Relaxed crystal structures

NaYO2 (C2/c), relaxed in PBE:
{"group": "C2/c", "cell": {"a": 6.665, "b": 13.269, "c": 5.982, "beta": 122.55}, "sites": [["Na", "4e", 0, 0.0558, 0.25], ["Na", "4e", 0, 0.8197, 0.25], ["Y", "4e", 0, 0.3068, 0.25], ["Y", "4e", 0, 0.5671, 0.25], ["O", "8f", 0.2045, 0.4365, 0.2045], ["O", "8f", 0.2279, 0.3119, 0.7063]]}

Na3YF6 (P21/c), relaxed in PBE:
{"group": "P2_1/n", "cell": {"a": 5.859, "b": 5.961, "c": 8.586, "beta": 91.28}, "sites": [["Y", "2a", 0, 0, 0], ["Na", "2d", 0, 0, 0.5], ["Na", "4e", 0.5079, 0.955, 0.2275], ["F", "4e", 0.1317, 0.0909, 0.2324], ["F", "4e", 0.6832, 0.1749, 0.046], ["F", "4e", 0.1732, 0.2963, 0.9073]]}

NaY2F7 (Cmc21), relaxed in PBE:
{"group": "Cmc2_1", "cell": {"a": 8.132, "b": 12.89, "c": 5.583}, "sites": [["Na", "4a", 0, 0.8494, 0.31], ["Y", "8b", 0.2739, 0.1183, 0.3245], ["F", "4a", 0, 0.3182, -0.0126], ["F", "4a", 0, 0.1279, 0.2333], ["F", "8b", 0.2016, 0.9627, 0.1614], ["F", "4a", 0, 0.5563, 0.1406], ["F", "8b", 0.3057, 0.2492, 0.0735]]}

NaYF4 (I41/amd), relaxed in PBE:
{"group": "I4_1/amd", "origin": 2, "cell": {"a": 5.496, "c": 10.808}, "sites": [["Y", "4a", 0, 0.75, 0.125], ["Na", "4b", 0, 0.25, 0.375], ["F", "16f", 0.2292, 0, 0]]}

NaYF4 (Pmn21), relaxed in PBE:
{"group": "Pmn2_1", "cell": {"a": 3.603, "b": 6.37, "c": 6.903}, "sites": [["Y", "2a", 0, 0.0293, 0.11], ["Na", "2a", 0, 0.4945, 0.4259], ["F", "2a", 0, 0.8614, 0.4089], ["F", "2a", 0, 0.378, 0.105], ["F", "2a", 0, 0.8545, 0.8141], ["F", "2a", 0, 0.1996, 0.6131]]}

NaYF4 (P1), relaxed in PBE:
{"group": "P1", "cell": {"a": 7.011, "b": 6.059, "c": 7.137, "alpha": 90.02, "beta": 59.46, "gamma": 115.55}, "sites": [["Y", "1a", 0.3333, 0.6667, 0.837], ["Y", "1a", 0.3297, 0.6623, 0.3415], ["Y", "1a", 0.6617, 0.3289, 0.9306], ["Na", "1a", 0.6665, 0.3351, 0.4312], ["Na", "1a", -0.0164, 0.0014, 0.1666], ["Na", "1a", 0.0149, -0.0012, 0.6559], ["F", "1a", 0.3824, 0.3099, 0.8374], ["F", "1a", 0.3778, 0.3078, 0.3011], ["F", "1a", 0.6863, 0.0684, 0.6908], ["F", "1a", 0.6849, 0.0674, 0.1434], ["F", "1a", 0.9249, 0.6082, 0.5706], ["F", "1a", 0.9281, 0.6175, 0.02], ["F", "1a", 0.6012, 0.6859, 0.9573], ["F", "1a", 0.2982, 0.9094, 0.109], ["F", "1a", 0.0891, 0.3882, 0.7148], ["F", "1a", 0.5923, 0.6883, 0.4595], ["F", "1a", 0.3187, 0.9035, 0.5956], ["F", "1a", 0.0932, 0.4155, 0.2073]]}

NaY2F7 (Cmc21), relaxed in PBE:
{"group": "Cmc2_1", "cell": {"a": 3.917, "b": 6.839, "c": 20.792}, "sites": [["Y", "4a", 0, -0.009, 0], ["Y", "4a", 0, 0.338, 0.1942], ["Na", "4a", 0, 0.6733, 0.3495], ["F", "4a", 0, 0.6603, 0.0194], ["F", "4a", 0, 0.3376, 0.0894], ["F", "4a", 0, 1.0046, 0.1684], ["F", "4a", 0, 0.6714, 0.2195], ["F", "4a", 0, 0.3393, 0.2976], ["F", "4a", 0, 0.0067, 0.3989], ["F", "4a", 0, 0.674, 0.4657]]}
